Relaxed surfaces of Re8Al9Ge7 (P4mm)

Miller indices refer to the conventional cell with roughly a = 6.4 Å, c = 8.2 Å. A slab's termination, or an adsorbate's site, needn't be the most stable one. Unless it was free, the lattice is the bulk crystal's, which may come from another functional.

A (001) slab (18 Al, 14 Ge and 16 Re atoms), relaxed in r2SCAN with the first 16 atoms held:
48
Lattice="6.4697 0 0 0 6.4697 0 0 0 29.4557" pbc="T T F"
Re 0 0 12.729
Re 3.235 0 12.736
Re 0 3.235 12.736
Re 3.235 3.235 12.764
Ge 1.596 1.596 13.996
Ge 4.874 1.596 13.996
Ge 1.596 4.874 13.996
Ge 4.874 4.874 13.996
Al 0 0 15.46
Ge 3.235 0 15.496
Ge 0 3.235 15.496
Ge 3.235 3.235 15.481
Re 1.625 1.625 16.737
Re 4.845 1.625 16.737
Re 1.625 4.845 16.737
Re 4.845 4.845 16.737
Ge 3.235 3.235 7.218
Ge 3.235 0 7.386
Ge 0 3.235 7.386
Al 0 0 7.457
Re 1.627 1.627 8.598
Re 4.842 1.627 8.598
Re 1.627 4.842 8.598
Re 4.842 4.842 8.598
Al 3.235 3.235 9.921
Al 0 0 9.995
Al 3.235 0 9.98
Al 0 3.235 9.98
Al 1.628 1.628 11.339
Al 4.841 1.628 11.339
Al 1.628 4.841 11.339
Al 4.841 4.841 11.339
Al 0 0 18.102
Al 3.235 0 18.139
Al 0 3.235 18.139
Al 3.235 3.235 18.131
Al 1.615 1.615 19.499
Al 4.854 1.615 19.499
Al 1.615 4.854 19.499
Al 4.854 4.854 19.499
Re 0 0 20.859
Re 3.235 0 20.863
Re 0 3.235 20.863
Re 3.235 3.235 20.863
Ge 1.617 1.617 22.126
Ge 4.852 1.617 22.126
Ge 1.617 4.852 22.126
Ge 4.852 4.852 22.126
